Relaxed point defects in OsTeSe (P213)

Each is one defect in a periodic cell, named by the atoms that it adds and removes. Nearby atoms may have rearranged, and its site needn't be the most stable one. Unless it was free, the lattice is the bulk crystal's, which may come from another functional.

One Os vacancy (Os15Se16Te16, charge +2), loosely relaxed in r2SCAN+rVV10:
47
Lattice="6.196 -6.196 -6.196 6.196 6.196 -6.196 6.196 -6.196 6.196" pbc="T T T"
Se 13.157 -0.834 -9.986
Se 10.047 -2.352 -8.552
Se 14.723 -5.412 -6.955
Te 13.146 -2.316 -6.958
Te 6.977 3.885 -6.968
Se 8.545 0.752 -6.948
Os 9.326 -3.168 -6.255
Os 9.325 3.048 -6.253
Os 12.438 -6.162 -6.155
Os 15.508 -3.135 -6.238
Os 6.234 0.05 -6.163
Se 5.456 2.352 -5.452
Te 16.25 -6.971 -5.407
Se 11.642 -3.872 -5.435
Te 10.065 -0.796 -5.418
Se 13.135 -6.963 -3.852
Te 8.514 -3.902 -3.891
Te 14.715 -3.889 -3.863
Se 6.951 -0.769 -3.867
Te 8.536 2.305 -3.877
Os 6.155 -3.071 -3.168
Os 9.236 -6.257 -3.07
Os 15.452 -6.256 -3.064
Os 12.361 -3.034 -3.128
Os 3.074 -0.054 -3.066
Os 6.17 3.134 -3.143
Os 9.273 -0.045 -3.034
Se 10.04 -8.541 -2.351
Se 3.85 -2.344 -2.358
Se 10.044 -2.346 -2.354
Te 5.422 -5.422 -2.328
Te 11.616 -5.409 -2.328
Te 5.439 0.768 -2.333
Te 13.153 -8.536 -0.762
Se 8.524 -5.427 -0.763
Te 6.968 -2.314 -0.787
Se 2.417 0.773 -0.818
Os 6.222 -6.149 0.043
Os 9.353 -3.123 -0.04
Te 10.059 -6.955 0.749
Se 5.44 -3.862 0.74
Se 11.559 -9.968 0.768
Te 3.87 -0.791 0.76
Se 6.964 -6.964 2.322
Te 8.533 -3.885 2.317
Os 6.161 -3.07 3.06
Te 5.428 -5.404 3.855

One Os vacancy (Os15Se16Te16, charge +4), loosely relaxed in r2SCAN+rVV10:
47
Lattice="6.196 -6.196 -6.196 6.196 6.196 -6.196 6.196 -6.196 6.196" pbc="T T T"
Se 13.148 -0.854 -9.982
Se 10.037 -2.354 -8.555
Te 11.617 0.763 -8.531
Se 14.701 -5.416 -6.964
Te 13.139 -2.314 -6.952
Te 7.029 3.807 -6.984
Se 8.555 0.734 -6.935
Os 9.297 -3.194 -6.269
Os 15.513 -3.179 -6.251
Os 12.437 -6.163 -6.152
Os 6.238 0.057 -6.163
Te 16.246 -6.953 -5.394
Se 11.647 -3.885 -5.431
Te 10.069 -0.806 -5.418
Se 5.447 2.357 -5.429
Se 13.136 -6.949 -3.852
Te 8.511 -3.909 -3.884
Te 14.71 -3.892 -3.859
Se 6.963 -0.767 -3.865
Te 8.539 2.302 -3.872
Os 6.144 -3.07 -3.182
Os 9.224 -6.262 -3.067
Os 15.447 -6.255 -3.059
Os 12.358 -3.019 -3.114
Os 6.168 3.127 -3.136
Os 9.288 -0.042 -3.032
Se 10.029 -8.542 -2.359
Se 3.85 -2.348 -2.352
Te 11.608 -5.411 -2.326
Se 10.039 -2.342 -2.349
Te 5.452 0.754 -2.342
Se 2.483 0.774 -0.862
Te 13.153 -8.516 -0.789
Se 8.514 -5.42 -0.767
Te 6.969 -2.314 -0.783
Os 6.224 -6.155 0.044
Os 3.148 -3.135 -0.044
Os 9.368 -3.121 -0.037
Te 10.055 -6.929 0.73
Se 5.451 -3.873 0.736
Se 11.507 -9.849 0.806
Te 3.881 -0.798 0.778
Se 6.966 -6.96 2.316
Te 8.525 -3.875 2.316
Os 9.258 -6.253 3.127
Os 6.147 -3.057 3.054
Te 5.436 -5.388 3.858

One Os vacancy (Os15Se16Te16, charge -2), loosely relaxed in r2SCAN+rVV10:
47
Lattice="6.196 -6.196 -6.196 6.196 6.196 -6.196 6.196 -6.196 6.196" pbc="T T T"
Se 13.154 -0.814 -10.041
Os 12.352 -3.07 -9.318
Se 10.042 -2.341 -8.546
Te 13.155 -2.314 -6.97
Se 8.535 0.756 -6.956
Te 6.978 3.94 -6.962
Se 14.749 -5.442 -6.934
Os 9.326 3.04 -6.251
Os 12.425 -6.159 -6.158
Os 9.342 -3.15 -6.246
Os 6.229 0.04 -6.161
Se 5.467 2.355 -5.465
Se 11.639 -3.869 -5.443
Te 10.064 -0.792 -5.424
Se 13.146 -6.963 -3.854
Te 8.513 -3.901 -3.889
Te 14.714 -3.891 -3.881
Se 6.95 -0.772 -3.858
Te 8.516 2.298 -3.88
Se 13.132 -0.75 -3.836
Os 15.438 -6.25 -3.061
Os 9.259 -6.247 -3.053
Os 6.153 -3.05 -3.148
Os 12.364 -3.069 -3.133
Os 3.09 -0.048 -3.073
Os 9.267 -0.044 -3.075
Se 10.049 -8.532 -2.354
Te 5.438 -5.435 -2.353
Se 3.851 -2.343 -2.35
Te 11.62 -5.407 -2.326
Se 10.05 -2.33 -2.344
Te 5.429 0.778 -2.331
Te 13.138 -8.537 -0.762
Se 8.54 -5.433 -0.759
Te 6.963 -2.314 -0.78
Se 2.363 0.776 -0.817
Os 9.319 -9.316 -0.046
Os 6.226 -6.157 0.039
Os 9.309 -3.13 -0.048
Te 3.847 -0.783 0.745
Se 11.597 -10.055 0.75
Te 10.064 -6.98 0.763
Se 5.445 -3.87 0.753
Te 10.12 -0.787 0.787
Te 8.521 -3.891 2.311
Os 6.158 -3.054 3.039
Te 5.429 -5.392 3.93

One Os vacancy (Os15Se16Te16, charge +3, atomic moments summing to 0.8 μB), loosely relaxed in r2SCAN+rVV10:
47
Lattice="6.196 -6.196 -6.196 6.196 6.196 -6.196 6.196 -6.196 6.196" pbc="T T T"
Se 13.151 -0.85 -9.984
Os 9.253 -0.056 -9.254
Se 10.042 -2.352 -8.55
Te 11.619 0.769 -8.526
Se 14.713 -5.415 -6.962
Te 13.14 -2.316 -6.953
Te 7.003 3.858 -6.976
Se 8.548 0.746 -6.94
Os 9.313 -3.175 -6.258
Os 15.51 -3.159 -6.25
Os 12.439 -6.164 -6.154
Os 6.235 0.054 -6.163
Os 9.335 3.054 -6.247
Te 16.242 -6.959 -5.392
Se 11.642 -3.879 -5.434
Te 10.068 -0.799 -5.42
Se 5.456 2.356 -5.443
Se 13.136 -6.956 -3.851
Te 8.513 -3.904 -3.886
Te 14.71 -3.889 -3.864
Se 6.959 -0.769 -3.867
Se 13.157 -0.769 -3.878
Te 8.536 2.302 -3.876
Os 6.15 -3.07 -3.175
Os 9.228 -6.259 -3.07
Os 12.358 -3.03 -3.123
Os 6.167 3.128 -3.136
Os 9.28 -0.045 -3.035
Se 10.034 -8.542 -2.358
Se 3.85 -2.351 -2.355
Te 11.612 -5.41 -2.328
Se 10.042 -2.343 -2.349
Te 5.446 0.757 -2.339
Te 13.154 -8.527 -0.776
Se 8.52 -5.423 -0.765
Te 6.97 -2.315 -0.785
Se 2.463 0.779 -0.841
Os 6.224 -6.152 0.042
Os 9.365 -3.12 -0.035
Te 10.056 -6.944 0.738
Se 5.446 -3.868 0.738
Se 11.528 -9.904 0.792
Te 3.876 -0.796 0.767
Te 8.529 -3.881 2.321
Os 9.26 -6.259 3.127
Os 6.154 -3.062 3.057
Te 5.432 -5.398 3.855

One Os vacancy (Os15Se16Te16, charge +1, atomic moments summing to 0.9 μB), loosely relaxed in r2SCAN+rVV10:
47
Lattice="6.196 -6.196 -6.196 6.196 6.196 -6.196 6.196 -6.196 6.196" pbc="T T T"
Se 13.167 -0.834 -10.005
Se 10.043 -2.342 -8.551
Te 13.153 -2.318 -6.959
Se 8.545 0.754 -6.951
Te 6.973 3.894 -6.961
Se 14.729 -5.431 -6.949
Os 9.334 -3.161 -6.254
Os 12.435 -6.164 -6.157
Os 15.515 -3.144 -6.241
Os 6.233 0.049 -6.162
Os 9.323 3.053 -6.25
Te 16.267 -6.98 -5.41
Se 11.643 -3.873 -5.434
Te 10.064 -0.794 -5.423
Se 5.452 2.357 -5.444
Se 13.142 -6.955 -3.853
Te 8.513 -3.904 -3.893
Te 14.712 -3.882 -3.868
Se 6.957 -0.769 -3.862
Te 8.527 2.305 -3.875
Os 6.151 -3.071 -3.173
Os 9.244 -6.253 -3.065
Os 15.452 -6.245 -3.064
Os 12.359 -3.033 -3.123
Os 3.083 -0.052 -3.076
Os 6.16 3.13 -3.135
Os 9.276 -0.044 -3.05
Se 10.039 -8.537 -2.352
Se 3.848 -2.343 -2.356
Te 5.431 -5.429 -2.334
Te 11.617 -5.405 -2.326
Se 10.038 -2.339 -2.349
Te 5.436 0.766 -2.331
Te 13.155 -8.536 -0.77
Se 8.529 -5.436 -0.762
Te 6.965 -2.318 -0.788
Se 2.405 0.765 -0.814
Os 6.223 -6.153 0.041
Os 9.336 -3.133 -0.041
Se 5.437 -3.866 0.742
Se 11.568 -9.989 0.757
Te 10.06 -6.969 0.751
Te 3.867 -0.782 0.757
Se 6.956 -6.951 2.336
Te 8.526 -3.885 2.32
Os 6.158 -3.057 3.051
Te 5.43 -5.395 3.88

One Os vacancy (Os15Se16Te16, charge +5, atomic moments summing to 0.9 μB), loosely relaxed in r2SCAN+rVV10:
47
Lattice="6.196 -6.196 -6.196 6.196 6.196 -6.196 6.196 -6.196 6.196" pbc="T T T"
Se 13.167 -0.855 -9.938
Os 9.25 -0.056 -9.248
Se 10.033 -2.353 -8.554
Te 11.616 0.765 -8.52
Se 14.704 -5.421 -6.962
Te 7.034 3.78 -6.998
Te 13.133 -2.315 -6.947
Se 8.559 0.732 -6.932
Os 9.3 -3.197 -6.271
Os 15.518 -3.183 -6.256
Os 12.444 -6.163 -6.151
Os 6.241 0.063 -6.161
Te 16.233 -6.964 -5.385
Se 11.649 -3.888 -5.433
Te 10.072 -0.81 -5.42
Se 5.438 2.356 -5.435
Se 13.133 -6.951 -3.853
Te 8.511 -3.899 -3.887
Te 14.709 -3.894 -3.862
Se 6.969 -0.764 -3.863
Te 8.537 2.305 -3.873
Os 6.141 -3.071 -3.189
Os 12.341 -9.253 -3.135
Os 9.223 -6.256 -3.075
Os 12.351 -3.022 -3.12
Os 6.157 3.133 -3.15
Os 9.289 -0.045 -3.029
Se 10.027 -8.539 -2.36
Se 3.847 -2.349 -2.355
Se 10.035 -2.349 -2.351
Te 11.609 -5.418 -2.325
Te 5.458 0.754 -2.335
Se 2.492 0.783 -0.864
Te 13.157 -8.509 -0.785
Se 8.515 -5.418 -0.77
Te 6.964 -2.313 -0.785
Os 3.149 -3.132 -0.045
Os 9.362 -3.125 -0.037
Os 6.232 -6.151 0.055
Te 10.056 -6.927 0.728
Se 5.452 -3.87 0.737
Se 11.502 -9.834 0.816
Te 3.884 -0.793 0.771
Se 6.975 -6.969 2.316
Te 8.521 -3.876 2.317
Os 9.254 -6.255 3.131
Te 5.427 -5.381 3.822

One Os vacancy (Os15Se16Te16, charge -1, atomic moments summing to 0.9 μB), loosely relaxed in r2SCAN+rVV10:
47
Lattice="6.196 -6.196 -6.196 6.196 6.196 -6.196 6.196 -6.196 6.196" pbc="T T T"
Se 13.164 -0.828 -10.034
Se 10.043 -2.342 -8.547
Te 13.155 -2.315 -6.967
Se 8.54 0.758 -6.953
Te 6.976 3.918 -6.959
Se 14.743 -5.444 -6.932
Os 12.428 -6.162 -6.158
Os 9.342 -3.146 -6.244
Os 15.514 -3.13 -6.238
Os 6.229 0.044 -6.163
Os 9.326 3.051 -6.249
Se 5.455 2.356 -5.452
Se 11.641 -3.871 -5.438
Te 10.065 -0.789 -5.422
Se 13.146 -6.955 -3.855
Te 8.515 -3.906 -3.89
Te 14.712 -3.888 -3.872
Se 6.957 -0.77 -3.86
Te 8.522 2.299 -3.878
Os 6.154 -3.061 -3.164
Os 9.252 -6.254 -3.057
Os 15.441 -6.249 -3.057
Os 12.36 -3.047 -3.126
Os 3.089 -0.05 -3.074
Os 9.272 -0.045 -3.066
Os 6.157 3.124 -3.128
Te 5.434 -5.434 -2.351
Se 3.853 -2.343 -2.353
Se 10.043 -8.534 -2.349
Te 11.615 -5.403 -2.326
Se 10.041 -2.331 -2.343
Te 5.431 0.77 -2.33
Te 13.149 -8.534 -0.771
Se 8.538 -5.438 -0.762
Te 6.964 -2.315 -0.786
Se 2.378 0.771 -0.811
Os 6.224 -6.155 0.034
Os 9.312 -3.138 -0.047
Se 11.587 -10.034 0.742
Se 5.441 -3.869 0.746
Te 3.855 -0.776 0.748
Te 10.063 -6.978 0.762
Te 10.105 -0.79 0.788
Se 6.944 -6.943 2.349
Te 8.521 -3.89 2.315
Os 6.157 -3.05 3.041
Te 5.43 -5.388 3.911

One Te vacancy (Os16Se16Te15, charge +2), loosely relaxed in r2SCAN+rVV10:
47
Lattice="6.196 -6.196 -6.196 6.196 6.196 -6.196 6.196 -6.196 6.196" pbc="T T T"
Os 12.33 -3.044 -9.329
Se 10.039 -2.31 -8.542
Te 13.166 -2.305 -6.967
Te 6.973 3.885 -6.967
Se 8.547 -5.418 -6.899
Se 8.54 0.764 -6.948
Os 9.367 -3.1 -6.362
Os 9.329 3.045 -6.256
Os 6.236 -6.15 -6.153
Os 6.24 0.051 -6.152
Os 12.436 -6.15 -6.148
Se 11.621 -3.874 -5.457
Te 10.079 -0.792 -5.453
Se 5.487 -3.857 -5.431
Se 13.151 -6.954 -3.857
Se 6.974 -6.913 -3.852
Te 14.699 -3.887 -3.891
Se 6.937 -0.783 -3.865
Se 13.142 -0.77 -3.851
Te 8.502 2.287 -3.881
Os 15.448 -6.256 -3.059
Os 12.255 -3.054 -3.139
Os 6.039 -3.011 -3.105
Os 3.079 -0.072 -3.05
Os 9.252 -0.147 -3.067
Os 9.298 -6.365 -3.009
Se 10.067 -8.55 -2.358
Te 5.409 -5.395 -2.31
Te 11.613 -5.446 -2.309
Se 3.855 -2.339 -2.321
Se 10.095 -2.301 -2.304
Te 5.426 0.797 -2.32
Te 13.173 -8.493 -0.797
Se 8.527 -5.457 -0.771
Te 6.942 -2.295 -0.783
Se 8.542 0.756 -0.758
Os 9.333 -9.328 -0.073
Os 9.329 -3.141 -0.147
Os 6.236 -6.147 0.048
Se 11.639 -3.861 0.737
Te 10.077 -6.979 0.775
Se 5.446 -3.866 0.754
Te 3.887 -0.808 0.787
Te 10.067 -0.784 0.774
Te 8.516 -3.9 2.299
Os 6.147 -3.053 3.042
Te 5.431 -5.41 3.867

One Te vacancy (Os16Se16Te15, charge +1, atomic moments summing to 0.9 μB), loosely relaxed in r2SCAN+rVV10:
47
Lattice="6.196 -6.196 -6.196 6.196 6.196 -6.196 6.196 -6.196 6.196" pbc="T T T"
Os 12.34 -3.06 -9.323
Os 9.254 -0.06 -9.251
Se 10.044 -2.312 -8.539
Te 13.168 -2.31 -6.963
Se 8.55 -5.417 -6.9
Se 8.544 0.773 -6.947
Os 9.381 -3.1 -6.349
Os 12.437 -6.156 -6.151
Os 6.24 0.047 -6.16
Os 6.244 -6.149 -6.15
Se 5.497 -3.858 -5.432
Se 11.629 -3.877 -5.445
Te 10.077 -0.786 -5.442
Se 13.149 -6.961 -3.854
Te 14.713 -3.891 -3.89
Se 6.947 -0.784 -3.866
Te 8.505 2.304 -3.891
Se 6.966 -6.919 -3.848
Se 13.139 -0.779 -3.847
Os 12.31 -3.073 -3.145
Os 6.042 -3.004 -3.103
Os 3.077 -0.056 -3.063
Os 9.244 -0.082 -3.08
Os 9.29 -6.35 -3.003
Se 10.06 -8.54 -2.357
Se 10.002 -2.381 -2.394
Te 5.411 -5.39 -2.311
Te 11.613 -5.436 -2.316
Se 3.849 -2.331 -2.331
Te 5.426 0.783 -2.32
Te 11.612 0.766 -2.324
Te 13.183 -8.495 -0.794
Se 8.531 -5.433 -0.768
Te 6.952 -2.304 -0.78
Te 13.156 -2.312 -0.781
Se 8.547 0.758 -0.765
Os 9.336 -9.329 -0.064
Os 3.138 -3.139 -0.06
Os 9.321 -3.145 -0.086
Os 6.235 -6.152 0.043
Se 11.635 -3.861 0.74
Te 10.076 -6.978 0.767
Se 5.448 -3.867 0.756
Te 3.885 -0.798 0.796
Te 10.072 -0.79 0.765
Te 8.509 -3.889 2.313
Os 6.141 -3.058 3.053

One Se vacancy (Os16Se15Te16, charge +2), loosely relaxed in r2SCAN+rVV10:
47
Lattice="6.196 -6.196 -6.196 6.196 6.196 -6.196 6.196 -6.196 6.196" pbc="T T T"
Se 13.132 -0.764 -10.05
Se 10.061 -2.341 -8.536
Se 14.711 -5.421 -6.957
Te 6.968 -2.314 -6.969
Te 13.161 -2.31 -6.979
Se 8.536 0.75 -6.955
Os 6.221 -6.163 -6.164
Os 12.427 -6.161 -6.159
Os 9.348 -3.141 -6.186
Os 15.526 -3.149 -6.234
Os 6.227 0.043 -6.162
Os 9.328 3.04 -6.232
Se 11.676 -3.883 -5.464
Te 10.063 -0.767 -5.393
Se 5.444 2.303 -5.427
Se 13.141 -6.972 -3.855
Te 8.5 -3.91 -3.896
Te 14.732 -3.905 -3.89
Se 13.163 -0.774 -3.88
Se 6.931 -0.722 -3.873
Te 8.517 2.331 -3.887
Os 12.438 -3.066 -3.219
Os 15.442 -6.242 -3.068
Os 6.222 -3.044 -3.141
Os 3.065 -0.046 -3.063
Os 9.18 0.033 -3.069
Os 6.165 3.139 -3.139
Os 9.263 -6.187 -3.044
Se 10.06 -8.527 -2.343
Te 5.425 -5.413 -2.325
Te 11.64 -5.379 -2.329
Se 3.86 -2.339 -2.338
Te 5.419 0.778 -2.322
Te 11.59 0.75 -2.328
Te 7.002 -2.318 -0.759
Te 13.129 -2.316 -0.797
Se 2.346 0.747 -0.761
Se 8.523 -5.463 -0.722
Os 6.225 -6.155 0.042
Os 9.326 -3.228 0.031
Se 11.639 -10.065 0.736
Se 5.443 -3.865 0.737
Te 10.066 -0.82 0.729
Te 10.071 -7 0.765
Te 3.87 -0.789 0.77
Te 8.509 -3.908 2.335
Os 6.172 -3.057 3.045

One Se vacancy (Os16Se15Te16, charge +1, atomic moments summing to 0.8 μB), loosely relaxed in r2SCAN+rVV10:
47
Lattice="6.196 -6.196 -6.196 6.196 6.196 -6.196 6.196 -6.196 6.196" pbc="T T T"
Se 10.052 -2.344 -8.546
Se 14.714 -5.429 -6.96
Te 6.97 -2.323 -6.967
Te 13.162 -2.312 -6.983
Se 8.536 0.752 -6.96
Se 8.541 -5.428 -6.944
Os 6.227 -6.162 -6.162
Os 12.424 -6.163 -6.16
Os 15.526 -3.15 -6.237
Os 9.349 -3.126 -6.221
Os 6.228 0.039 -6.165
Os 9.32 3.043 -6.236
Se 11.664 -3.882 -5.473
Se 5.455 -3.872 -5.44
Te 10.062 -0.775 -5.407
Se 5.442 2.303 -5.434
Se 13.142 -6.974 -3.857
Se 6.96 -6.946 -3.856
Te 14.723 -3.904 -3.89
Se 13.158 -0.775 -3.878
Se 6.923 -0.735 -3.872
Te 8.516 2.32 -3.885
Te 8.618 -3.795 -3.777
Os 12.417 -3.073 -3.223
Os 15.447 -6.246 -3.077
Os 6.187 -3.036 -3.127
Os 3.064 -0.048 -3.064
Os 9.181 0.009 -3.076
Os 6.164 3.14 -3.145
Os 9.28 -6.222 -3.04
Se 10.056 -8.536 -2.341
Te 5.429 -5.41 -2.332
Te 11.633 -5.391 -2.331
Se 3.848 -2.343 -2.344
Te 11.587 0.745 -2.326
Te 5.418 0.782 -2.323
Te 6.987 -2.319 -0.766
Te 13.126 -2.316 -0.802
Se 8.526 -5.47 -0.732
Os 6.226 -6.158 0.038
Os 9.314 -3.23 0.013
Se 5.438 -3.869 0.737
Te 10.069 -0.824 0.726
Te 10.07 -7.001 0.766
Te 3.863 -0.786 0.775
Te 8.505 -3.906 2.327
Os 6.162 -3.061 3.046

One interstitial Os atom (Os17Se16Te16, charge +2), loosely relaxed in r2SCAN+rVV10:
49
Lattice="6.196 -6.196 -6.196 6.196 6.196 -6.196 6.196 -6.196 6.196" pbc="T T T"
Os 12.351 -0.037 -12.337
Se 13.15 -0.802 -10.025
Os 9.251 -0.048 -9.247
Se 10.104 -2.311 -8.565
Te 13.161 -2.279 -6.998
Te 6.981 3.806 -6.955
Se 8.564 0.795 -6.949
Os 15.479 -3.15 -6.253
Os 12.415 -6.141 -6.181
Os 9.514 -2.995 -6.236
Os 6.231 0.094 -6.163
Os 7.282 -4.05 -5.695
Se 11.672 -3.839 -5.42
Te 10.124 -0.712 -5.395
Se 5.433 2.338 -5.413
Se 13.146 -6.94 -3.898
Te 14.659 -3.897 -3.864
Se 6.967 -0.762 -3.885
Te 8.526 2.307 -3.878
Te 8.705 -3.85 -3.691
Os 6.199 -3.1 -3.225
Os 6.164 3.139 -3.154
Os 12.381 -3.035 -3.123
Os 9.268 -0.028 -3.051
Os 9.29 -6.263 -3.034
Se 10.059 -8.55 -2.352
Se 3.862 -2.358 -2.36
Te 5.435 -5.424 -2.313
Te 11.63 -5.391 -2.319
Te 5.429 0.775 -2.348
Se 10.162 -2.218 -2.228
Te 13.32 -8.267 -0.984
Te 6.987 -2.299 -0.807
Se 2.316 0.501 -0.845
Se 8.508 0.767 -0.773
Se 8.56 -5.444 -0.739
Os 6.257 -6.128 0.036
Os 3.165 -3.148 -0.041
Os 9.341 -3.142 -0.016
Te 10.092 -6.991 0.743
Se 5.46 -3.862 0.734
Te 3.911 -0.823 0.818
Te 9.995 -0.829 0.809
Se 11.239 -10.257 0.929
Se 6.964 -6.957 2.334
Te 8.517 -3.907 2.313
Os 6.174 -3.045 3.001
Os 9.275 -6.274 3.105
Te 5.417 -5.388 3.853

One interstitial Os atom (Os17Se16Te16, charge +4), loosely relaxed in r2SCAN+rVV10:
49
Lattice="6.196 -6.196 -6.196 6.196 6.196 -6.196 6.196 -6.196 6.196" pbc="T T T"
Se 13.154 -0.806 -10.017
Se 10.103 -2.316 -8.616
Te 11.621 0.758 -8.508
Te 13.16 -2.287 -7.002
Se 8.565 0.797 -6.958
Te 6.978 3.829 -6.953
Os 15.477 -3.149 -6.256
Os 9.486 -3.045 -6.322
Os 12.419 -6.146 -6.175
Os 6.241 0.099 -6.165
Os 6.207 -6.159 -6.132
Os 7.375 -3.995 -5.62
Se 11.669 -3.862 -5.428
Te 10.1 -0.725 -5.427
Se 5.435 2.35 -5.428
Se 13.14 -6.932 -3.895
Te 14.66 -3.888 -3.861
Se 6.958 -0.757 -3.871
Te 8.53 2.299 -3.882
Te 8.637 -3.899 -3.507
Os 6.173 -3.108 -3.211
Os 6.165 3.134 -3.16
Os 15.441 -6.248 -3.061
Os 12.357 -3.029 -3.127
Os 9.273 -0.056 -3.061
Os 9.288 -6.288 -3.014
Se 10.049 -8.565 -2.361
Se 3.844 -2.357 -2.357
Te 5.438 0.763 -2.351
Te 11.635 -5.397 -2.319
Se 10.149 -2.23 -2.267
Te 13.289 -8.251 -0.996
Te 6.975 -2.302 -0.784
Se 2.371 0.535 -0.836
Se 8.516 0.76 -0.783
Se 8.558 -5.465 -0.708
Os 6.25 -6.143 0.041
Os 3.16 -3.146 -0.047
Os 9.346 -3.141 -0.04
Se 5.455 -3.866 0.736
Te 10.095 -6.989 0.751
Te 3.912 -0.831 0.823
Te 10.006 -0.807 0.783
Se 11.27 -10.197 0.893
Se 6.958 -6.956 2.332
Te 8.523 -3.903 2.309
Os 6.171 -3.036 3.006
Os 9.276 -6.274 3.107
Te 5.432 -5.39 3.838

One interstitial Os atom (Os17Se16Te16, charge +3, atomic moments summing to 0.9 μB), loosely relaxed in r2SCAN+rVV10:
49
Lattice="6.196 -6.196 -6.196 6.196 6.196 -6.196 6.196 -6.196 6.196" pbc="T T T"
Os 12.37 -0.017 -12.334
Se 13.15 -0.802 -10.024
Os 9.25 -0.049 -9.251
Se 10.106 -2.313 -8.591
Te 13.16 -2.285 -6.996
Se 8.564 0.797 -6.951
Te 6.978 3.811 -6.951
Os 15.479 -3.15 -6.259
Os 9.503 -3.016 -6.281
Os 12.419 -6.144 -6.175
Os 6.233 0.1 -6.166
Os 7.319 -4.026 -5.665
Se 11.672 -3.85 -5.424
Te 10.11 -0.713 -5.411
Se 5.433 2.345 -5.416
Se 13.144 -6.934 -3.893
Te 14.662 -3.89 -3.862
Se 6.959 -0.759 -3.879
Te 8.531 2.303 -3.876
Te 8.682 -3.867 -3.623
Os 6.183 -3.103 -3.219
Os 6.168 3.136 -3.152
Os 12.372 -3.035 -3.121
Os 9.271 -0.045 -3.055
Os 9.287 -6.271 -3.027
Se 10.054 -8.554 -2.36
Se 3.853 -2.359 -2.357
Te 5.436 -5.432 -2.313
Te 11.632 -5.395 -2.321
Se 10.154 -2.231 -2.251
Te 5.435 0.767 -2.349
Te 13.308 -8.257 -0.984
Te 6.979 -2.3 -0.796
Se 2.337 0.512 -0.838
Se 8.512 0.763 -0.777
Se 8.559 -5.454 -0.727
Os 6.253 -6.135 0.042
Os 3.163 -3.147 -0.041
Os 9.342 -3.141 -0.032
Te 10.09 -6.989 0.746
Se 5.461 -3.86 0.737
Te 3.912 -0.824 0.819
Te 9.996 -0.818 0.796
Se 11.252 -10.222 0.911
Se 6.96 -6.957 2.336
Te 8.525 -3.904 2.315
Os 6.177 -3.039 3.007
Os 9.276 -6.276 3.108
Te 5.427 -5.39 3.844

One interstitial Te atom (Os16Se16Te17, charge +2), loosely relaxed in r2SCAN+rVV10:
49
Lattice="6.196 -6.196 -6.196 6.196 6.196 -6.196 6.196 -6.196 6.196" pbc="T T T"
Se 13.104 -0.818 -10.015
Os 12.35 -3.034 -9.328
Os 9.269 -0.016 -9.184
Se 10.044 -2.31 -8.479
Te 11.562 0.826 -8.424
Te 13.247 -2.162 -7.052
Se 14.745 -5.366 -6.93
Te 6.981 -2.286 -6.934
Se 8.571 0.785 -6.885
Te 7.021 3.913 -6.919
Os 9.383 -3.139 -6.19
Os 6.212 -6.132 -6.126
Os 12.48 -6.117 -6.149
Os 6.275 0.046 -6.08
Se 11.914 -3.794 -5.616
Te 10.088 -0.75 -5.366
Se 5.444 2.343 -5.381
Te 16.268 -6.949 -5.314
Te 7.725 -4.279 -4.298
Se 13.193 -6.947 -3.855
Te 14.776 -3.864 -3.858
Te 8.52 2.371 -3.86
Se 10.083 -3.911 -3.827
Se 6.959 -0.745 -3.789
Os 12.382 -9.191 -3.105
Os 9.312 -6.175 -3.053
Os 6.037 -2.998 -3.059
Os 12.496 -3.026 -3.112
Os 3.074 -0.021 -3.04
Os 9.24 0.049 -3.027
Se 10.07 -8.466 -2.341
Se 3.821 -2.276 -2.29
Te 5.441 0.802 -2.315
Te 11.8 -5.456 -2.21
Te 10.176 -2.076 -2.056
Se 2.38 0.758 -0.805
Se 8.555 -5.366 -0.731
Te 6.972 -2.297 -0.745
Os 9.332 -9.271 -0.069
Os 3.145 -3.114 0.002
Os 6.237 -6.103 0.087
Os 9.322 -3.129 0.065
Se 11.446 -10.017 0.734
Te 10.075 -6.937 0.79
Se 5.456 -3.822 0.799
Te 3.919 -0.773 0.772
Se 6.987 -6.918 2.371
Te 8.518 -3.872 2.388
Te 5.432 -5.32 3.896

One interstitial Te atom (Os16Se16Te17, charge +4), loosely relaxed in r2SCAN+rVV10:
49
Lattice="6.196 -6.196 -6.196 6.196 6.196 -6.196 6.196 -6.196 6.196" pbc="T T T"
Se 13.074 -0.918 -10.001
Os 9.239 -0.056 -9.234
Se 10.041 -2.353 -8.583
Te 11.588 0.751 -8.51
Te 13.111 -2.356 -6.975
Se 14.711 -5.444 -6.943
Se 8.529 0.72 -6.95
Te 7.136 3.842 -6.92
Os 9.277 -3.187 -6.359
Os 15.483 -3.159 -6.276
Os 9.387 2.976 -6.223
Os 6.284 -6.128 -6.123
Os 12.397 -6.149 -6.146
Se 11.598 -3.868 -5.433
Te 10.036 -0.861 -5.446
Te 16.227 -6.958 -5.349
Te 8.012 -4.546 -4.552
Te 14.724 -3.92 -3.9
Se 6.844 -0.705 -3.942
Te 8.521 2.268 -3.87
Se 13.121 -6.92 -3.847
Os 6.139 -3.067 -3.169
Os 6.121 3.078 -3.161
Os 9.203 -6.351 -3.116
Os 12.428 -3.03 -3.148
Os 9.242 -0.114 -3.041
Te 8.742 -2.711 -2.741
Se 10.035 -8.554 -2.358
Te 11.557 -5.386 -2.381
Se 3.833 -2.36 -2.382
Te 5.402 0.762 -2.327
Se 10.857 -1.806 -1.838
Te 13.144 -8.48 -0.855
Se 2.401 0.682 -0.944
Se 8.494 -5.471 -0.802
Te 6.819 -2.312 -0.651
Os 9.318 -3.126 -0.114
Os 6.201 -6.185 0.034
Os 12.386 -6.138 -0.019
Se 11.517 -10.015 0.671
Te 10.038 -6.985 0.69
Se 11.649 -3.88 0.732
Te 3.893 -0.865 0.75
Se 5.409 -3.959 0.78
Se 6.98 -6.957 2.292
Te 8.521 -3.893 2.277
Os 9.254 -6.281 3.048
Os 6.156 -3.026 2.994
Te 5.466 -5.299 3.844
